Relaxed crystal structures

AgVF6 (P21/c), relaxed in r2SCAN:
{"group": "P2_1/n", "cell": {"a": 5.222, "b": 5.708, "c": 7.734, "beta": 92.21}, "sites": [["Ag", "2a", 0, 0, 0], ["V", "2d", 0.5, 0.5, 0], ["F", "4e", 0.8573, -0.0409, 0.288], ["F", "4e", 0.2162, 0.3554, 0.0665], ["F", "4e", 0.3725, 0.7759, 0.0656]]}

Ag11AuV12F72 (P2/m), relaxed in r2SCAN:
{"group": "P2/m", "cell": {"a": 9.867, "b": 12.322, "c": 11.292, "beta": 93.46}, "sites": [["Au", "1a", 0, 0, 0], ["Ag", "2m", 0.3308, 0, 0.653], ["Ag", "1b", 0, 0.5, 0], ["Ag", "2n", 0.3358, 0.5, 0.6821], ["Ag", "2j", 0.5, 0.2481, 0], ["Ag", "4o", 0.1675, 0.2495, 0.3319], ["V", "4o", 0.1657, 0.2446, 0.8346], ["V", "2l", 0.5, 0.2589, 0.5], ["V", "1c", 0, 0, 0.5], ["V", "2m", 0.3417, 0, 0.1702], ["V", "1f", 0, 0.5, 0.5], ["V", "2n", 0.3314, 0.5, 0.1626], ["F", "2m", 0.264, 0, 0.024], ["F", "2m", 0.5782, 0, 0.6829], ["F", "2m", 0.921, 0, 0.3537], ["F", "2n", 0.2514, 0.5, 0.0163], ["F", "2n", 0.5864, 0.5, 0.6923], ["F", "2n", 0.9105, 0.5, 0.3573], ["F", "4o", 0.7486, 0.2438, 0.0216], ["F", "4o", 0.079, 0.2458, 0.6908], ["F", "4o", 0.414, 0.2572, 0.356], ["F", "4o", 0.96, 0.1501, 0.1175], ["F", "4o", 0.2683, 0.134, 0.7923], ["F", "4o", 0.6148, 0.1568, 0.4536], ["F", "4o", 0.9407, 0.3536, 0.1221], ["F", "4o", 0.2875, 0.3395, 0.7858], ["F", "4o", 0.614, 0.3615, 0.4555], ["F", "4o", 0.4582, 0.103, 0.1297], ["F", "4o", 0.7752, 0.102, 0.7878], ["F", "4o", 0.1173, 0.1023, 0.4592], ["F", "4o", 0.4483, 0.3978, 0.1204], ["F", "4o", 0.7846, 0.3975, 0.7955], ["F", "4o", 0.1128, 0.3976, 0.4522]]}

Ag11CuV12F72 (P2/m), relaxed in r2SCAN:
{"group": "P2/m", "cell": {"a": 9.6, "b": 11.937, "c": 12.439, "beta": 91.28}, "sites": [["Cu", "1a", 0, 0, 0], ["Ag", "2m", 0.3307, 0, 0.6749], ["Ag", "1b", 0, 0.5, 0], ["Ag", "2n", 0.323, 0.5, 0.6726], ["Ag", "2j", 0.5, 0.2476, 0], ["Ag", "4o", 0.1582, 0.2553, 0.3365], ["V", "4o", 0.1631, 0.242, 0.8452], ["V", "2l", 0.5, 0.2494, 0.5], ["V", "1c", 0, 0, 0.5], ["V", "2m", 0.3091, 0, 0.1695], ["V", "1f", 0, 0.5, 0.5], ["V", "2n", 0.3383, 0.5, 0.1665], ["F", "2m", 0.1956, 0, 0.0446], ["F", "2m", 0.5813, 0, 0.7132], ["F", "2m", 0.915, 0, 0.3702], ["F", "2n", 0.247, 0.5, 0.039], ["F", "2n", 0.5711, 0.5, 0.7061], ["F", "2n", 0.9263, 0.5, 0.366], ["F", "4o", 0.7527, 0.2521, 0.0262], ["F", "4o", 0.0803, 0.2323, 0.7149], ["F", "4o", 0.4025, 0.2493, 0.3757], ["F", "4o", 0.9467, 0.1288, 0.1085], ["F", "4o", 0.2909, 0.1413, 0.8063], ["F", "4o", 0.6125, 0.1435, 0.4489], ["F", "4o", 0.9653, 0.3409, 0.1143], ["F", "4o", 0.2685, 0.3534, 0.7966], ["F", "4o", 0.6122, 0.3552, 0.4486], ["F", "4o", 0.4141, 0.1061, 0.1099], ["F", "4o", 0.8015, 0.1059, 0.7778], ["F", "4o", 0.1179, 0.1059, 0.4572], ["F", "4o", 0.4547, 0.3945, 0.1203], ["F", "4o", 0.7773, 0.3944, 0.7868], ["F", "4o", 0.1217, 0.3941, 0.4633]]}

Ag12AuV11F72 (P2/m), relaxed in r2SCAN:
{"group": "P2/m", "cell": {"a": 9.815, "b": 12.135, "c": 11.961, "beta": 92.74}, "sites": [["Ag", "1a", 0, 0, 0], ["Ag", "2m", 0.348, 0, 0.6836], ["Ag", "1b", 0, 0.5, 0], ["Ag", "2n", 0.3339, 0.5, 0.6609], ["Ag", "2j", 0.5, 0.2499, 0], ["Ag", "4o", 0.1682, 0.2524, 0.3284], ["V", "4o", 0.1685, 0.254, 0.8345], ["V", "2l", 0.5, 0.2444, 0.5], ["Au", "1c", 0, 0, 0.5], ["V", "2m", 0.3289, 0, 0.1606], ["V", "1f", 0, 0.5, 0.5], ["V", "2n", 0.3351, 0.5, 0.167], ["F", "2m", 0.2491, 0, 0.0234], ["F", "2m", 0.5892, 0, 0.7021], ["F", "2m", 0.8782, 0, 0.366], ["F", "2n", 0.2475, 0.5, 0.0327], ["F", "2n", 0.5793, 0.5, 0.6974], ["F", "2n", 0.9127, 0.5, 0.3654], ["F", "4o", 0.7441, 0.2517, 0.0304], ["F", "4o", 0.0804, 0.2568, 0.7008], ["F", "4o", 0.4106, 0.2462, 0.3657], ["F", "4o", 0.9336, 0.1396, 0.126], ["F", "4o", 0.2936, 0.162, 0.7835], ["F", "4o", 0.6124, 0.1409, 0.4536], ["F", "4o", 0.9558, 0.3469, 0.1144], ["F", "4o", 0.2714, 0.3685, 0.7969], ["F", "4o", 0.6136, 0.3489, 0.4535], ["F", "4o", 0.4477, 0.1032, 0.1201], ["F", "4o", 0.7859, 0.105, 0.799], ["F", "4o", 0.1134, 0.1149, 0.4352], ["F", "4o", 0.4488, 0.3956, 0.1232], ["F", "4o", 0.7805, 0.3962, 0.7878], ["F", "4o", 0.1145, 0.3962, 0.455]]}

Ag11V12IF72 (P2/m), relaxed in r2SCAN:
{"group": "P2/m", "cell": {"a": 9.37, "b": 12.461, "c": 12.128, "beta": 88.69}, "sites": [["I", "1a", 0, 0, 0], ["Ag", "2m", 0.3201, 0, 0.6623], ["Ag", "1b", 0, 0.5, 0], ["Ag", "2n", 0.3303, 0.5, 0.6917], ["Ag", "2j", 0.5, 0.2543, 0], ["Ag", "4o", 0.1498, 0.2492, 0.3336], ["V", "4o", 0.1741, 0.2612, 0.8234], ["V", "2l", 0.5, 0.2584, 0.5], ["V", "1c", 0, 0, 0.5], ["V", "2m", 0.3302, 0, 0.1753], ["V", "1f", 0, 0.5, 0.5], ["V", "2n", 0.3221, 0.5, 0.1682], ["F", "2m", 0.2202, 0, 0.0402], ["F", "2m", 0.576, 0, 0.7017], ["F", "2m", 0.931, 0, 0.3637], ["F", "2n", 0.2395, 0.5, 0.0359], ["F", "2n", 0.5901, 0.5, 0.7032], ["F", "2n", 0.9094, 0.5, 0.3717], ["F", "4o", 0.751, 0.2534, 0.042], ["F", "4o", 0.1038, 0.2623, 0.6865], ["F", "4o", 0.3969, 0.2541, 0.3772], ["F", "4o", 0.9942, 0.2177, 0.1285], ["F", "4o", 0.2408, 0.1282, 0.7995], ["F", "4o", 0.6121, 0.1561, 0.4389], ["F", "4o", 0.8841, 0.3958, 0.1499], ["F", "4o", 0.3359, 0.3198, 0.7692], ["F", "4o", 0.6147, 0.3599, 0.4467], ["F", "4o", 0.4389, 0.1002, 0.1121], ["F", "4o", 0.7919, 0.1003, 0.779], ["F", "4o", 0.126, 0.1016, 0.4604], ["F", "4o", 0.4428, 0.3989, 0.1184], ["F", "4o", 0.7999, 0.3983, 0.7864], ["F", "4o", 0.1191, 0.3985, 0.4494]]}

Ag11V12IF72 (Pm), relaxed in r2SCAN:
{"group": "Pm", "cell": {"a": 9.78, "b": 12.137, "c": 11.892, "beta": 90.74}, "sites": [["I", "1a", 0.9807, 0, 0.0939], ["Ag", "1a", 0.3582, 0, 0.6953], ["Ag", "1a", 0.6829, 0, 0.3544], ["Ag", "1b", -0.0018, 0.5, -0.0269], ["Ag", "1b", 0.3292, 0.5, 0.663], ["Ag", "1b", 0.6575, 0.5, 0.3466], ["Ag", "2c", 0.4987, 0.2386, -0.0079], ["Ag", "2c", 0.1845, 0.2487, 0.33], ["Ag", "2c", 0.8262, 0.2473, 0.6716], ["V", "1a", 0.02, 0, 0.5097], ["V", "1a", 0.3794, 0, 0.1717], ["V", "1a", 0.664, 0, 0.8333], ["V", "1b", -0.0055, 0.5, 0.4955], ["V", "1b", 0.3333, 0.5, 0.1555], ["V", "1b", 0.6565, 0.5, 0.8324], ["V", "2c", 0.1617, 0.2486, 0.8306], ["V", "2c", 0.8324, 0.2637, 0.1736], ["V", "2c", 0.5012, 0.247, 0.5111], ["F", "1a", 0.3231, 0, 0.0313], ["F", "1a", 0.6892, 0, 0.9791], ["F", "1a", 0.6176, 0, 0.6866], ["F", "1a", 0.448, 0, 0.3137], ["F", "1a", 0.923, 0, 0.38], ["F", "1a", 0.1142, 0, 0.6381], ["F", "1b", 0.2456, 0.5, 0.0235], ["F", "1b", 0.739, 0.5, 0.9672], ["F", "1b", 0.5742, 0.5, 0.6972], ["F", "1b", 0.4186, 0.5, 0.2905], ["F", "1b", 0.9035, 0.5, 0.3628], ["F", "1b", 0.0807, 0.5, 0.6281], ["F", "2c", 0.7392, 0.2541, 0.0446], ["F", "2c", 0.259, 0.2407, 0.9595], ["F", "2c", 0.0669, 0.2624, 0.7014], ["F", "2c", 0.94, 0.2605, 0.2954], ["F", "2c", 0.4228, 0.2537, 0.3743], ["F", "2c", 0.5836, 0.2427, 0.6462], ["F", "2c", 0.9728, 0.1746, 0.1011], ["F", "2c", 0.079, 0.1253, 0.8613], ["F", "2c", 0.2933, 0.1768, 0.7579], ["F", "2c", 0.7648, 0.1348, 0.216], ["F", "2c", 0.6394, 0.1674, 0.4544], ["F", "2c", 0.4097, 0.1246, 0.5411], ["F", "2c", 0.9243, 0.3788, 0.1244], ["F", "2c", 0.0298, 0.3256, 0.9006], ["F", "2c", 0.2468, 0.3771, 0.8017], ["F", "2c", 0.7029, 0.3396, 0.2383], ["F", "2c", 0.5952, 0.3705, 0.4811], ["F", "2c", 0.3662, 0.3301, 0.5657], ["F", "2c", 0.4997, 0.1066, 0.1392], ["F", "2c", 0.5321, 0.104, 0.8516], ["F", "2c", 0.7866, 0.1054, 0.8117], ["F", "2c", 0.2573, 0.1035, 0.2094], ["F", "2c", 0.1284, 0.1048, 0.4547], ["F", "2c", 0.9055, 0.1031, 0.5611], ["F", "2c", 0.4486, 0.3958, 0.109], ["F", "2c", 0.5419, 0.3946, 0.8764], ["F", "2c", 0.7758, 0.3973, 0.7873], ["F", "2c", 0.2188, 0.3957, 0.2041], ["F", "2c", 0.1096, 0.397, 0.4458], ["F", "2c", 0.8806, 0.3952, 0.5429]]}

Ag11V12IF72 (Cm), no spin, relaxed in r2SCAN:
{"group": "Cm", "cell": {"a": 19.498, "b": 12.135, "c": 15.577, "beta": 129.7}, "sites": [["I", "2a", 0.0293, 0, 0.1014], ["Ag", "2a", 0.0206, 0, 0.7091], ["Ag", "2a", -0.0042, 0, 0.3355], ["Ag", "2a", 0.4937, 0, 0.9797], ["Ag", "2a", 0.5114, 0, 0.6876], ["Ag", "2a", 0.5265, 0, 0.3851], ["Ag", "4b", 0.2363, 0.2558, -0.0171], ["Ag", "4b", 0.2504, 0.2427, 0.3236], ["Ag", "4b", 0.7424, 0.2407, 0.6659], ["V", "2a", 0.2498, 0, 0.5025], ["V", "2a", 0.2611, 0, 0.1535], ["V", "2a", 0.7343, 0, 0.8274], ["V", "2a", 0.7538, 0, 0.4962], ["V", "2a", 0.7471, 0, 0.1614], ["V", "2a", 0.25, 0, 0.8285], ["V", "4b", -0.0033, 0.2457, 0.8451], ["V", "4b", 1.0005, 0.2715, 0.1792], ["V", "4b", 0.5053, 0.2613, 0.5219], ["F", "2a", 0.1572, 0, 0.0193], ["F", "2a", 0.8201, 0, 0.9721], ["F", "2a", 0.6368, 0, 0.682], ["F", "2a", 0.3693, 0, 0.291], ["F", "2a", 0.1362, 0, 0.3754], ["F", "2a", 0.3611, 0, 0.63], ["F", "2a", 0.6384, 0, 0.0276], ["F", "2a", 0.3589, 0, 0.9617], ["F", "2a", 0.1404, 0, 0.6964], ["F", "2a", 0.8563, 0, 0.2961], ["F", "2a", 0.6407, 0, 0.367], ["F", "2a", 0.8632, 0, 0.6276], ["F", "4b", 0.8898, 0.2701, 0.0509], ["F", "4b", 0.1092, 0.2473, 0.9745], ["F", "4b", 0.8864, 0.2488, 0.7132], ["F", "4b", 0.1146, 0.2544, 0.2989], ["F", "4b", 0.3983, 0.25, 0.3859], ["F", "4b", 0.6144, 0.2668, 0.6551], ["F", "4b", 0.0293, 0.1743, 0.1057], ["F", "4b", 0.9741, 0.1202, 0.8766], ["F", "4b", 0.0374, 0.1765, 0.783], ["F", "4b", 0.9762, 0.1467, 0.2157], ["F", "4b", 0.5478, 0.1549, 0.4856], ["F", "4b", 0.4723, 0.1595, 0.5718], ["F", "4b", 0.0294, 0.3796, 0.1324], ["F", "4b", 0.9609, 0.3197, 0.9101], ["F", "4b", 0.0174, 0.3771, 0.8116], ["F", "4b", 0.9771, 0.3545, 0.2486], ["F", "4b", 0.5379, 0.3603, 0.4683], ["F", "4b", 0.4677, 0.3693, 0.5589], ["F", "4b", 0.2992, 0.1056, 0.1129], ["F", "4b", 0.6784, 0.1053, 0.8456], ["F", "4b", 0.7853, 0.1044, 0.8048], ["F", "4b", 0.2247, 0.104, 0.1988], ["F", "4b", 0.2777, 0.103, 0.4467], ["F", "4b", 0.2207, 0.1054, 0.554], ["F", "4b", 0.2832, 0.3956, 0.1169], ["F", "4b", 0.714, 0.3964, 0.8743], ["F", "4b", 0.7847, 0.3961, 0.7826], ["F", "4b", 0.2118, 0.3959, 0.207], ["F", "4b", 0.2826, 0.3952, 0.445], ["F", "4b", 0.2194, 0.3969, 0.5454]]}

Ag12V12BrF71 (Pm), relaxed in r2SCAN:
{"group": "Pm", "cell": {"a": 9.591, "b": 11.836, "c": 12.538, "beta": 89.82}, "sites": [["Br", "1a", 0.3192, 0, 1.0071], ["Ag", "1a", 1.0396, 0, 0.0089], ["Ag", "1a", 0.3525, 0, 0.6881], ["Ag", "1a", 0.7016, 0, 0.3629], ["Ag", "1b", -0.0114, 0.5, -0.0162], ["Ag", "1b", 0.3069, 0.5, 0.6376], ["Ag", "1b", 0.662, 0.5, 0.3189], ["Ag", "2c", 0.4751, 0.2239, 0.0039], ["Ag", "2c", 0.1722, 0.2519, 0.3349], ["Ag", "2c", 0.8452, 0.2612, 0.6639], ["V", "1a", 0.0301, 0, 0.508], ["V", "1a", 0.3711, 0, 0.2101], ["V", "1a", 0.7036, 0, 0.8283], ["V", "1b", -0.0166, 0.5, 0.4881], ["V", "1b", 0.323, 0.5, 0.1556], ["V", "1b", 0.6372, 0.5, 0.837], ["V", "2c", 0.1665, 0.2575, 0.8243], ["V", "2c", 0.8326, 0.2473, 0.1665], ["V", "2c", 0.5049, 0.2499, 0.5023], ["F", "1a", 0.7988, 0, 0.9509], ["F", "1a", 0.604, 0, 0.7076], ["F", "1a", 0.4242, 0, 0.3428], ["F", "1a", 0.9541, 0, 0.3773], ["F", "1a", 0.1084, 0, 0.6368], ["F", "1b", 0.2322, 0.5, 0.0314], ["F", "1b", 0.7393, 0.5, 0.9564], ["F", "1b", 0.5403, 0.5, 0.7156], ["F", "1b", 0.4114, 0.5, 0.2814], ["F", "1b", 0.9142, 0.5, 0.3563], ["F", "1b", 0.0503, 0.5, 0.6218], ["F", "2c", 0.7221, 0.2414, 0.053], ["F", "2c", 0.2405, 0.2656, 0.9549], ["F", "2c", 0.0902, 0.2523, 0.6939], ["F", "2c", 0.9381, 0.2537, 0.285], ["F", "2c", 0.411, 0.243, 0.3786], ["F", "2c", 0.6, 0.2564, 0.6239], ["F", "2c", 0.9668, 0.1711, 0.0978], ["F", "2c", 0.0745, 0.1329, 0.8605], ["F", "2c", 0.3105, 0.1713, 0.7807], ["F", "2c", 0.7634, 0.1173, 0.2145], ["F", "2c", 0.6457, 0.1727, 0.4414], ["F", "2c", 0.4274, 0.1205, 0.5441], ["F", "2c", 0.9088, 0.3766, 0.1223], ["F", "2c", 0.0228, 0.3429, 0.8687], ["F", "2c", 0.2601, 0.3809, 0.7865], ["F", "2c", 0.6997, 0.3254, 0.2359], ["F", "2c", 0.5803, 0.3803, 0.461], ["F", "2c", 0.362, 0.3259, 0.5606], ["F", "2c", 0.4886, 0.1087, 0.1747], ["F", "2c", 0.5915, 0.1084, 0.8785], ["F", "2c", 0.8168, 0.1054, 0.7748], ["F", "2c", 0.2364, 0.1033, 0.2214], ["F", "2c", 0.1492, 0.1073, 0.4653], ["F", "2c", 0.9076, 0.1062, 0.547], ["F", "2c", 0.4386, 0.3925, 0.1093], ["F", "2c", 0.5298, 0.3916, 0.8902], ["F", "2c", 0.7527, 0.3947, 0.7829], ["F", "2c", 0.2061, 0.3933, 0.2042], ["F", "2c", 0.1106, 0.3948, 0.4537], ["F", "2c", 0.8628, 0.3917, 0.5244]]}
